Relaxed structures: In0.375Al0.5Ga0.125As/In0.375Ga0.625As on InP(001)

Each layer is strained to the substrate's lattice, and an alloy is one quasirandom cell.

A superlattice of the two layers (Al12As48Ga18In18), relaxed in r2SCAN:
96
Lattice="8.3226 0 0 0 8.3226 0 0 0 34.4891" pbc="T T T"
Al 8.276 4.201 0.646
Al 4.197 4.195 0.677
Al 4.203 8.28 0.665
In 8.268 8.27 0.687
As 2.07 4.198 1.914
As 2.19 8.295 2.032
As 6.24 4.199 2.106
As 6.118 8.299 2.223
In 2.111 2.122 3.502
Ga 6.203 2.121 3.525
In 2.115 6.207 3.569
Al 6.207 6.214 3.575
As 8.229 2.084 4.923
As 4.248 2.192 5.037
As 8.225 6.245 4.96
As 4.26 6.132 5.074
In 4.19 0.01 6.516
In 8.291 0.013 6.517
Al 4.193 4.154 6.519
In 8.291 4.154 6.52
As 2.188 4.164 7.966
As 6.13 4.16 8.019
As 2.08 0.001 8.077
As 6.241 0.002 8.13
Ga 2.118 2.114 9.388
Al 6.214 2.111 9.39
Al 2.114 6.214 9.394
Al 6.212 6.212 9.397
As 8.312 2.195 10.687
As 8.312 6.126 10.695
As 4.181 2.078 10.8
As 4.175 6.248 10.809
In 8.28 0.008 12.143
Al 4.19 0.01 12.184
Al 4.184 4.155 12.152
Al 8.289 4.153 12.165
As 2.086 4.144 13.425
As 2.166 0.019 13.536
As 6.219 4.152 13.59
As 6.147 0.015 13.702
In 2.113 6.207 15.009
Al 6.211 6.213 15.003
In 2.11 2.119 15.073
Ga 6.205 2.118 15.066
As 8.222 6.159 16.399
As 8.221 2.171 16.493
As 4.264 6.227 16.502
As 4.258 2.088 16.597
Ga 4.202 4.202 17.913
Ga 8.279 4.21 17.878
Ga 4.208 8.272 17.912
In 8.288 8.285 17.929
As 2.075 4.252 19.212
As 6.246 4.254 19.303
As 2.197 8.222 19.328
As 6.132 8.221 19.419
In 2.122 2.114 20.748
Ga 2.118 6.197 20.744
In 6.206 2.113 20.811
Ga 6.21 6.197 20.806
As 0.016 6.234 22.097
As 4.149 6.13 22.215
As 0.02 2.07 22.27
As 4.145 2.185 22.388
In 0.008 4.197 23.756
Ga 4.154 4.197 23.766
In 0.009 8.271 23.761
In 4.154 8.28 23.763
As 2.185 4.177 25.238
As 6.139 4.178 25.226
As 2.081 8.315 25.35
As 6.244 8.315 25.338
Ga 2.116 2.118 26.648
Ga 6.208 2.118 26.645
Ga 2.115 6.213 26.636
Ga 6.208 6.213 26.634
As 0.003 6.137 27.92
As 0.003 2.195 27.971
As 4.158 6.245 28.027
As 4.159 2.075 28.08
Ga 0.007 4.2 29.411
Ga 4.155 4.194 29.403
In 0.01 8.297 29.397
Ga 4.156 8.283 29.44
As 2.095 4.245 30.786
As 6.229 4.249 30.75
As 2.169 8.231 30.891
As 6.157 8.228 30.856
In 2.12 2.109 32.322
In 6.207 2.111 32.264
Ga 2.117 6.204 32.296
Ga 6.21 6.204 32.25
As 8.298 6.147 33.608
As 4.192 6.221 33.72
As 8.297 2.167 33.799
As 4.193 2.085 33.91
